Relaxed structures: amorphous AlErO3 on GaN

The learned potential PET-MAD made the insulator by melting and quenching. DFT then relaxed each cell, the stacks only partly.

A periodic stack with two interfaces, and hydrogen caps where the channel is cut (Al23Er23Ga120H18N120O78), relaxed in r2SCAN:
382
Lattice="9.5674 5.5237 0 -9.5674 5.5237 0 0 0 46.3302" pbc="T T T"
Ga -3.169 5.559 0.045
Ga -4.768 8.245 0.017
Ga -1.615 2.77 0.155
Ga -6.398 5.519 0.284
Ga 6.377 5.511 0.313
N 3.209 7.336 0.528
N 1.554 10.088 0.516
N -4.787 4.598 0.645
N 1.619 4.594 0.602
N 4.755 4.595 0.592
N 0.021 7.307 0.573
N 0.011 1.873 0.665
N -1.613 4.615 0.709
N 8.005 4.639 0.659
N -6.382 7.355 0.682
N -3.158 7.385 0.674
N 6.318 7.36 0.679
Ga 1.596 4.607 2.537
Ga 0.009 7.345 2.531
Ga 3.188 7.355 2.513
Ga 0.012 1.843 2.588
Ga -3.201 1.856 2.634
Ga 3.182 1.857 2.625
Ga -4.77 4.595 2.613
Ga -1.585 4.617 2.613
Ga 4.754 4.601 2.587
Ga -3.18 7.369 2.598
Ga -1.574 10.123 2.612
Ga 1.568 10.104 2.557
N 0 0 3.237
N -4.784 2.762 3.237
N -1.595 2.762 3.237
N 1.595 2.762 3.237
N 4.784 2.762 3.237
N -6.378 5.524 3.237
N -3.189 5.524 3.237
N 0 5.524 3.237
N 3.189 5.524 3.237
N 6.378 5.524 3.237
N -1.595 8.286 3.237
N 1.595 8.286 3.237
Ga 0 0 5.194
Ga -4.784 2.762 5.194
Ga -1.595 2.762 5.194
Ga 1.595 2.762 5.194
Ga 4.784 2.762 5.194
Ga -6.378 5.524 5.194
Ga -3.189 5.524 5.194
Ga 0 5.524 5.194
Ga 3.189 5.524 5.194
Ga 6.378 5.524 5.194
Ga -1.595 8.286 5.194
Ga 1.595 8.286 5.194
N -3.189 1.841 5.835
N 0 1.841 5.835
N 3.189 1.841 5.835
N -7.973 4.603 5.835
N -4.784 4.603 5.835
N -1.595 4.603 5.835
N 1.595 4.603 5.835
N 4.784 4.603 5.835
N 7.973 4.603 5.835
N -3.189 7.365 5.835
N 0 7.365 5.835
N 3.189 7.365 5.835
Ga -3.189 1.841 7.792
Ga 0 1.841 7.792
Ga 3.189 1.841 7.792
Ga -7.973 4.603 7.792
Ga -4.784 4.603 7.792
Ga -1.595 4.603 7.792
Ga 1.595 4.603 7.792
Ga 4.784 4.603 7.792
Ga 7.973 4.603 7.792
Ga -3.189 7.365 7.792
Ga 0 7.365 7.792
Ga 3.189 7.365 7.792
N 0 0 8.432
N -4.784 2.762 8.432
N -1.595 2.762 8.432
N 1.595 2.762 8.432
N 4.784 2.762 8.432
N -6.378 5.524 8.432
N -3.189 5.524 8.432
N 0 5.524 8.432
N 3.189 5.524 8.432
N 6.378 5.524 8.432
N -1.595 8.286 8.432
N 1.595 8.286 8.432
Ga 0 0 10.389
Ga -4.784 2.762 10.389
Ga -1.595 2.762 10.389
Ga 1.595 2.762 10.389
Ga 4.784 2.762 10.389
Ga -6.378 5.524 10.389
Ga -3.189 5.524 10.389
Ga 0 5.524 10.389
Ga 3.189 5.524 10.389
Ga 6.378 5.524 10.389
Ga -1.595 8.286 10.389
Ga 1.595 8.286 10.389
N -3.189 1.841 11.029
N 0 1.841 11.029
N 3.189 1.841 11.029
N -7.973 4.603 11.029
N -4.784 4.603 11.029
N -1.595 4.603 11.029
N 1.595 4.603 11.029
N 4.784 4.603 11.029
N 7.973 4.603 11.029
N -3.189 7.365 11.029
N 0 7.365 11.029
N 3.189 7.365 11.029
H -3.189 1.841 12.049
H 0 1.841 12.049
H 3.189 1.841 12.049
H -7.973 4.603 12.049
H -1.595 4.603 12.049
H 4.784 4.603 12.049
H -3.189 7.365 12.049
H 0 7.365 12.049
H 3.189 7.365 12.049
H -3.189 1.841 16.009
H 0 1.841 16.009
H 3.189 1.841 16.009
H -7.973 4.603 16.009
H -1.595 4.603 16.009
H 4.784 4.603 16.009
H -3.189 7.365 16.009
H 0 7.365 16.009
H 3.189 7.365 16.009
N -3.189 1.841 17.029
N 0 1.841 17.029
N 3.189 1.841 17.029
N -7.973 4.603 17.029
N -4.784 4.603 17.029
N -1.595 4.603 17.029
N 1.595 4.603 17.029
N 4.784 4.603 17.029
N 7.973 4.603 17.029
N -3.189 7.365 17.029
N 0 7.365 17.029
N 3.189 7.365 17.029
Ga 0 0 17.669
Ga -4.784 2.762 17.669
Ga -1.595 2.762 17.669
Ga 1.595 2.762 17.669
Ga 4.784 2.762 17.669
Ga -6.378 5.524 17.669
Ga -3.189 5.524 17.669
Ga 0 5.524 17.669
Ga 3.189 5.524 17.669
Ga 6.378 5.524 17.669
Ga -1.595 8.286 17.669
Ga 1.595 8.286 17.669
N 0 0 19.626
N -4.784 2.762 19.626
N -1.595 2.762 19.626
N 1.595 2.762 19.626
N 4.784 2.762 19.626
N -6.378 5.524 19.626
N -3.189 5.524 19.626
N 0 5.524 19.626
N 3.189 5.524 19.626
N 6.378 5.524 19.626
N -1.595 8.286 19.626
N 1.595 8.286 19.626
Ga -3.189 1.841 20.266
Ga 0 1.841 20.266
Ga 3.189 1.841 20.266
Ga -7.973 4.603 20.266
Ga -4.784 4.603 20.266
Ga -1.595 4.603 20.266
Ga 1.595 4.603 20.266
Ga 4.784 4.603 20.266
Ga 7.973 4.603 20.266
Ga -3.189 7.365 20.266
Ga 0 7.365 20.266
Ga 3.189 7.365 20.266
N -3.189 1.841 22.223
N 0 1.841 22.223
N 3.189 1.841 22.223
N -7.973 4.603 22.223
N -4.784 4.603 22.223
N -1.595 4.603 22.223
N 1.595 4.603 22.223
N 4.784 4.603 22.223
N 7.973 4.603 22.223
N -3.189 7.365 22.223
N 0 7.365 22.223
N 3.189 7.365 22.223
Ga 0 0 22.863
Ga -4.784 2.762 22.863
Ga -1.595 2.762 22.863
Ga 1.595 2.762 22.863
Ga 4.784 2.762 22.863
Ga -6.378 5.524 22.863
Ga -3.189 5.524 22.863
Ga 0 5.524 22.863
Ga 3.189 5.524 22.863
Ga 6.378 5.524 22.863
Ga -1.595 8.286 22.863
Ga 1.595 8.286 22.863
N 0 0 24.82
N -4.784 2.762 24.82
N -1.595 2.762 24.82
N 1.595 2.762 24.82
N 4.784 2.762 24.82
N -6.378 5.524 24.82
N -3.189 5.524 24.82
N 0 5.524 24.82
N 3.189 5.524 24.82
N 6.378 5.524 24.82
N -1.595 8.286 24.82
N 1.595 8.286 24.82
Ga 1.594 4.61 25.442
Ga 4.796 4.61 25.45
Ga 0.001 1.842 25.473
Ga 3.188 1.852 25.495
Ga -7.971 4.604 25.477
Ga -4.778 4.609 25.495
Ga -1.607 4.606 25.47
Ga -3.186 7.361 25.466
Ga 0.004 7.376 25.488
Ga 3.184 7.367 25.467
Ga 6.38 7.354 25.469
Ga -1.594 10.125 25.483
N 0 1.855 27.437
N -7.95 4.623 27.428
N -1.634 4.618 27.417
N 1.59 4.648 27.368
N 4.829 4.637 27.372
N 6.387 7.338 27.414
N -3.181 7.368 27.399
N 3.18 7.368 27.413
N -1.568 10.12 27.432
N 3.18 1.901 27.493
N -4.777 4.624 27.479
N 0.019 7.401 27.466
Ga -1.623 2.765 28.023
Ga 4.831 2.827 28.035
Ga -0.008 5.539 28.008
Ga 3.224 5.512 27.993
Ga 4.788 8.258 28.042
Ga 1.551 2.84 28.065
Ga -9.557 5.528 28.068
Ga 6.402 5.513 28.132
Ga -6.373 5.561 28.087
Ga -3.199 5.575 28.142
Ga -1.6 8.29 28.091
Ga 1.628 8.309 28.112
O -0.326 5.448 29.824
O 3.329 5.361 29.811
O 4.835 8.073 29.847
O -1.623 2.752 29.9
O 5.041 2.989 29.85
O 1.269 3.337 29.867
O 6.705 5.276 29.943
O -9.38 5.482 29.928
O -1.8 8.071 29.942
O -6.499 5.622 29.968
O 1.846 8.529 29.976
O -3.217 5.714 30.075
Al -7.909 4.689 30.565
Al -0.329 3.776 30.687
Al -1.535 6.393 30.756
Al -3.021 9.161 30.77
Al 2.453 4.245 30.878
Er 3.254 7.152 31.149
Er -3.557 3.726 31.152
Er -5.375 7.096 31.243
Er -1.382 0.869 31.288
O -1.554 4.643 31.806
O 1.914 5.559 31.906
O 2.824 2.981 32.067
O -0.011 2.601 32.155
O -0.945 7.24 32.207
O 7.426 4.573 32.288
O -8.093 4.762 32.296
O -3.876 8.416 32.322
O -2.614 2.295 32.534
O 4.346 8.526 32.478
O 4.741 5.906 32.903
O -5.66 6.125 33.22
Al -1.111 3.538 33.255
Al 5.857 4.55 33.272
Er -0.177 9.166 33.288
Er 1.647 1.321 33.559
Al -1.193 6.264 33.638
Al 5.535 7.411 33.554
O -0.089 4.948 33.926
Er 2.066 4.855 33.912
O -0.279 0.283 34.056
O -2.739 5.523 34.084
O 1.59 8.118 34.208
Er -6.201 3.971 34.287
Er -4.126 7.145 34.296
O -1.391 7.733 34.676
O -4.278 3.058 34.847
O 5.226 3.802 34.786
O 6.631 5.96 34.762
O -1.482 2.88 34.854
O 1.737 2.988 34.9
Al -1.316 1.162 35.18
O -7.321 5.592 35.444
Al 1.671 7.52 35.898
Er -2.849 4.277 35.957
Al 5.993 4.846 36.014
O 1.812 5.749 35.951
O -4.599 6.062 36.224
Al -1.315 7.924 36.408
O 3.183 8.266 36.357
Al -6.33 6.304 36.696
O 0.327 8.403 36.723
O -2.545 9.15 36.791
O -0.846 1.044 36.88
Er 1.354 3.792 36.883
O 3.386 2.476 37.234
O 5.155 5.778 37.226
O -1.913 6.513 37.311
Al 4.427 7.476 37.308
O -0.767 4.121 37.419
O -3.631 2.882 37.544
Er 0.574 10.479 37.568
Er -3.856 7.613 37.877
O -7.183 5.893 38.221
Er -1.823 2.425 38.54
Al -1.035 5.497 38.579
O 3.492 6.91 38.776
O 1.456 3.148 39.024
Al 3.089 2.209 39.08
O 0.343 6.422 39.269
O -0.488 10.667 39.323
O 4.431 3.468 39.416
O -4.981 6.541 39.416
Er 4.975 5.498 39.454
O 1.554 8.886 39.532
O -2.123 4.508 39.617
O -2.637 8.039 39.629
Al 1.987 7.185 39.704
O 6.805 6.511 39.969
Er -6.658 5.03 40.336
Er -0.641 8.525 40.266
Al -4.096 7.643 40.624
Al 1.137 2.759 40.723
Al 8.326 5.93 40.7
O 2.543 1.7 40.808
O -4.904 3.935 41.124
Al -3.205 4.607 41.064
O -0.333 1.875 41.173
O 2.587 6.808 41.376
O -3.389 6.28 41.602
O -1.234 10.099 41.764
O 5.153 3.131 42.037
O 1.28 3.923 42.061
O -7.494 4.372 42.245
O -0.293 7.555 42.156
O -2.365 3.748 42.357
Er 3.449 8.399 42.661
Er 1.049 6.083 42.952
Er 3.315 3.434 43.202
Er 0.125 9.498 43.298
Er -0.209 2.704 43.396
Er -3.053 7.469 43.375
Al -3.073 3.849 43.917
O 3.095 5.332 44.257
O 1.657 7.982 44.291
O -0.135 0.356 44.398
O -4.654 3.091 44.382
O -0.041 4.968 44.438
O 1.72 2.564 44.465
O -3.166 5.513 44.543
O -1.54 8.515 44.538
O -4.789 8.078 44.566
O -1.911 2.788 44.711
Ga 3.156 5.493 46.094
Ga 1.6 8.181 46.139
Ga -0.032 0.105 46.182
Ga -4.798 2.773 46.222
Ga -0.025 5.421 46.203
Ga 1.611 2.76 46.265
Ga -1.556 8.303 46.321

A periodic stack with two interfaces, and hydrogen caps where the channel is cut (Al23Er23Ga120H18N120O78), relaxed in r2SCAN:
382
Lattice="9.5674 5.5237 0 -9.5674 5.5237 0 0 0 46.8796" pbc="T T T"
Ga -1.629 2.788 0.039
Ga 1.607 2.784 0.013
Ga -1.628 8.263 0.019
Ga 6.344 5.541 0.098
Ga 4.769 8.275 0.083
Ga 9.55 5.532 0.315
N -4.798 4.624 0.535
N -0.002 1.857 0.637
N -7.965 4.598 0.566
N -1.589 4.615 0.644
N 4.753 4.573 0.612
N -6.395 7.329 0.643
N -3.212 7.33 0.605
N 3.163 7.34 0.649
N -0.001 7.386 0.618
N 1.593 4.607 0.658
N 7.953 4.604 0.67
N 6.359 7.365 0.724
Ga -4.776 4.62 2.525
Ga -3.192 1.846 2.633
Ga 0 1.868 2.622
Ga -7.945 4.592 2.592
Ga -1.599 4.617 2.568
Ga 1.595 4.612 2.584
Ga 4.766 4.595 2.575
Ga -3.198 7.347 2.553
Ga -6.376 7.357 2.579
Ga 0.003 7.363 2.573
Ga 3.185 7.354 2.587
Ga -1.612 10.116 2.64
N 0 0 3.237
N -4.784 2.762 3.237
N -1.595 2.762 3.237
N 1.595 2.762 3.237
N 4.784 2.762 3.237
N -6.378 5.524 3.237
N -3.189 5.524 3.237
N 0 5.524 3.237
N 3.189 5.524 3.237
N 6.378 5.524 3.237
N -1.595 8.286 3.237
N 1.595 8.286 3.237
Ga 0 0 5.194
Ga -4.784 2.762 5.194
Ga -1.595 2.762 5.194
Ga 1.595 2.762 5.194
Ga 4.784 2.762 5.194
Ga -6.378 5.524 5.194
Ga -3.189 5.524 5.194
Ga 0 5.524 5.194
Ga 3.189 5.524 5.194
Ga 6.378 5.524 5.194
Ga -1.595 8.286 5.194
Ga 1.595 8.286 5.194
N -3.189 1.841 5.835
N 0 1.841 5.835
N 3.189 1.841 5.835
N -7.973 4.603 5.835
N -4.784 4.603 5.835
N -1.595 4.603 5.835
N 1.595 4.603 5.835
N 4.784 4.603 5.835
N 7.973 4.603 5.835
N -3.189 7.365 5.835
N 0 7.365 5.835
N 3.189 7.365 5.835
Ga -3.189 1.841 7.792
Ga 0 1.841 7.792
Ga 3.189 1.841 7.792
Ga -7.973 4.603 7.792
Ga -4.784 4.603 7.792
Ga -1.595 4.603 7.792
Ga 1.595 4.603 7.792
Ga 4.784 4.603 7.792
Ga 7.973 4.603 7.792
Ga -3.189 7.365 7.792
Ga 0 7.365 7.792
Ga 3.189 7.365 7.792
N 0 0 8.432
N -4.784 2.762 8.432
N -1.595 2.762 8.432
N 1.595 2.762 8.432
N 4.784 2.762 8.432
N -6.378 5.524 8.432
N -3.189 5.524 8.432
N 0 5.524 8.432
N 3.189 5.524 8.432
N 6.378 5.524 8.432
N -1.595 8.286 8.432
N 1.595 8.286 8.432
Ga 0 0 10.389
Ga -4.784 2.762 10.389
Ga -1.595 2.762 10.389
Ga 1.595 2.762 10.389
Ga 4.784 2.762 10.389
Ga -6.378 5.524 10.389
Ga -3.189 5.524 10.389
Ga 0 5.524 10.389
Ga 3.189 5.524 10.389
Ga 6.378 5.524 10.389
Ga -1.595 8.286 10.389
Ga 1.595 8.286 10.389
N -3.189 1.841 11.029
N 0 1.841 11.029
N 3.189 1.841 11.029
N -7.973 4.603 11.029
N -4.784 4.603 11.029
N -1.595 4.603 11.029
N 1.595 4.603 11.029
N 4.784 4.603 11.029
N 7.973 4.603 11.029
N -3.189 7.365 11.029
N 0 7.365 11.029
N 3.189 7.365 11.029
H -3.189 1.841 12.049
H 0 1.841 12.049
H 3.189 1.841 12.049
H -7.973 4.603 12.049
H -1.595 4.603 12.049
H 4.784 4.603 12.049
H -3.189 7.365 12.049
H 0 7.365 12.049
H 3.189 7.365 12.049
H -3.189 1.841 16.009
H 0 1.841 16.009
H 3.189 1.841 16.009
H -7.973 4.603 16.009
H -1.595 4.603 16.009
H 4.784 4.603 16.009
H -3.189 7.365 16.009
H 0 7.365 16.009
H 3.189 7.365 16.009
N -3.189 1.841 17.029
N 0 1.841 17.029
N 3.189 1.841 17.029
N -7.973 4.603 17.029
N -4.784 4.603 17.029
N -1.595 4.603 17.029
N 1.595 4.603 17.029
N 4.784 4.603 17.029
N 7.973 4.603 17.029
N -3.189 7.365 17.029
N 0 7.365 17.029
N 3.189 7.365 17.029
Ga 0 0 17.669
Ga -4.784 2.762 17.669
Ga -1.595 2.762 17.669
Ga 1.595 2.762 17.669
Ga 4.784 2.762 17.669
Ga -6.378 5.524 17.669
Ga -3.189 5.524 17.669
Ga 0 5.524 17.669
Ga 3.189 5.524 17.669
Ga 6.378 5.524 17.669
Ga -1.595 8.286 17.669
Ga 1.595 8.286 17.669
N 0 0 19.626
N -4.784 2.762 19.626
N -1.595 2.762 19.626
N 1.595 2.762 19.626
N 4.784 2.762 19.626
N -6.378 5.524 19.626
N -3.189 5.524 19.626
N 0 5.524 19.626
N 3.189 5.524 19.626
N 6.378 5.524 19.626
N -1.595 8.286 19.626
N 1.595 8.286 19.626
Ga -3.189 1.841 20.266
Ga 0 1.841 20.266
Ga 3.189 1.841 20.266
Ga -7.973 4.603 20.266
Ga -4.784 4.603 20.266
Ga -1.595 4.603 20.266
Ga 1.595 4.603 20.266
Ga 4.784 4.603 20.266
Ga 7.973 4.603 20.266
Ga -3.189 7.365 20.266
Ga 0 7.365 20.266
Ga 3.189 7.365 20.266
N -3.189 1.841 22.223
N 0 1.841 22.223
N 3.189 1.841 22.223
N -7.973 4.603 22.223
N -4.784 4.603 22.223
N -1.595 4.603 22.223
N 1.595 4.603 22.223
N 4.784 4.603 22.223
N 7.973 4.603 22.223
N -3.189 7.365 22.223
N 0 7.365 22.223
N 3.189 7.365 22.223
Ga 0 0 22.863
Ga -4.784 2.762 22.863
Ga -1.595 2.762 22.863
Ga 1.595 2.762 22.863
Ga 4.784 2.762 22.863
Ga -6.378 5.524 22.863
Ga -3.189 5.524 22.863
Ga 0 5.524 22.863
Ga 3.189 5.524 22.863
Ga 6.378 5.524 22.863
Ga -1.595 8.286 22.863
Ga 1.595 8.286 22.863
N 0 0 24.82
N -4.784 2.762 24.82
N -1.595 2.762 24.82
N 1.595 2.762 24.82
N 4.784 2.762 24.82
N -6.378 5.524 24.82
N -3.189 5.524 24.82
N 0 5.524 24.82
N 3.189 5.524 24.82
N 6.378 5.524 24.82
N -1.595 8.286 24.82
N 1.595 8.286 24.82
Ga -3.176 1.842 25.382
Ga -1.594 4.606 25.449
Ga 3.159 7.371 25.442
Ga 0.01 1.831 25.476
Ga 3.189 1.856 25.485
Ga -4.781 4.633 25.458
Ga 1.589 4.59 25.468
Ga 4.783 4.594 25.466
Ga -3.183 7.372 25.498
Ga 0.006 7.369 25.511
Ga -1.568 10.113 25.504
Ga 1.585 10.122 25.532
N -3.19 1.873 27.307
N 0.011 1.833 27.403
N 3.197 1.879 27.427
N -1.584 4.596 27.371
N 1.603 4.582 27.422
N 4.792 4.612 27.407
N -3.165 7.357 27.445
N 3.145 7.429 27.408
N -4.768 4.635 27.477
N 0.036 7.347 27.474
N -1.537 10.091 27.478
N 1.585 10.13 27.501
Ga 4.78 8.286 27.727
Ga 6.42 5.545 27.929
Ga -1.602 2.749 27.979
Ga 0.008 5.491 28.019
Ga 3.182 5.562 27.987
Ga 1.594 2.749 28.104
Ga -3.118 5.516 28.107
Ga -6.397 5.562 28.088
Ga -4.757 8.287 28.116
Ga 0.005 0.038 28.227
Ga -1.565 8.241 28.169
Ga 1.564 8.319 28.284
O 6.457 5.888 29.675
O -1.573 2.731 29.791
O 3.185 5.812 29.764
O -0.104 5.2 29.9
O -2.931 5.509 29.948
O -6.401 5.875 29.881
O -4.615 8.369 29.943
O 1.331 2.674 30.01
O -1.406 7.881 29.994
O 0.128 0.276 30.063
O 1.469 8.263 30.12
Al -0.192 3.473 30.562
Er 4.884 4.884 30.75
Al -1.46 6.165 30.847
Al -7.847 6.47 30.77
Er -4.552 6.42 31.161
Er 7.608 6.623 31.306
Er 1.838 6.236 31.399
Al -1.814 8.619 31.619
Al 1.259 9.052 31.773
O 6.798 4.491 31.934
O -7.973 5.235 32.142
O -2.541 7.043 32.056
O 3.009 1.796 32.16
O -0.658 2.983 32.191
O 3.248 4.733 32.175
O 5.629 6.752 32.16
O -0.258 5.647 32.302
O -5.226 4.855 32.512
O 2.425 7.945 32.521
O -0.303 8.615 32.473
Al 2.893 3.318 33.128
Al -6.592 5.762 33.163
Er 4.523 8.192 33.262
Al -0.165 4.195 33.462
O 1.379 3.531 33.947
Er 5.65 5.023 33.924
Er -1.39 6.972 34.226
O 4.001 3.454 34.474
O -3.21 6.038 34.62
O 4.134 6.501 34.576
O -2.791 8.727 34.596
O -6.365 6.208 34.779
O -3.646 3.115 34.859
O -0.669 4.985 34.942
O 7.168 5.993 35.032
Al -3.485 4.65 35.582
Er -4.505 7.464 35.588
Er -1.251 9.842 35.798
O 0.624 10.624 35.892
Er 2.14 3.505 36.1
Al 3.678 6.773 36.205
O -0.915 7.591 36.405
Er -2.547 1.981 36.547
Er -7.056 5.173 36.642
O -4.67 5.405 36.709
O 3.049 8.338 36.689
O 3.073 5.276 36.948
O -2.525 4.176 37.025
O 2.917 1.858 37.249
O 0.431 3.405 37.297
Er -0.666 5.347 37.312
O 5.095 7.007 37.386
O 5.239 3.098 37.514
O 7.429 4.788 37.722
Al -3.695 5.202 38.188
Al 3.746 8.355 38.35
Er 4.871 5.051 38.402
O -2.339 6.272 38.469
Al -5.516 7.789 38.528
O -1.419 1.77 38.574
Er -1.366 8.258 38.596
O -6.939 4.286 38.76
Al -0.048 2.867 38.952
O -4.46 3.845 39.148
Al 7.857 5.705 39.16
O -4.917 6.343 39.263
O -0.652 4.425 39.393
O 0.171 7.066 39.524
O 3.779 3.546 39.729
O 3.599 7.236 39.741
Al -5.818 5.007 39.839
O -0.622 10.154 39.996
O 6.333 5.41 40.095
O 0.977 2.128 40.168
O -2.479 8.01 40.456
Er -1.597 5.879 40.58
Er 1.8 6.944 40.89
Al 6.565 3.976 41.129
Er -4.397 2.871 41.294
Al 3.496 3.692 41.45
O -5.87 4.594 41.501
O -2.951 4.506 41.579
Al -0.242 9.992 41.676
O 2.442 5.046 41.814
Al 0.946 1.914 41.866
O 5.113 3.825 42.162
O 0.764 8.621 42.231
O -8.744 5.725 42.359
O -0.348 5.875 42.484
O -1.815 9.747 42.486
O 2.696 2.414 42.582
O 3.331 7.785 42.722
O -0.015 3.041 42.796
O -3.163 2.161 42.87
Er -7.152 4.345 43.11
Er -1.906 4.107 43.366
Er 1.326 4.479 43.583
Er -0.206 7.454 43.879
Er 6.228 3.809 44.019
Al 3.115 1.967 44.305
Al 3.283 7.255 44.364
Al 6.331 7.26 44.502
O -6.585 5.781 44.842
O -2.903 5.384 44.862
O 3.059 5.623 44.94
O 1.817 8.23 44.942
O 0.14 5.628 45.05
O -4.948 8.166 44.992
O 1.826 2.865 45.093
O 6.335 5.614 45.123
O 4.755 7.9 45.14
O -1.677 8.43 45.082
O -1.882 2.612 45.152
Ga -3.142 5.5 46.617
Ga -6.379 5.545 46.716
Ga 3.157 5.492 46.794
Ga 1.601 8.257 46.834
Ga -0.002 5.514 46.853
Ga -4.812 8.235 46.863
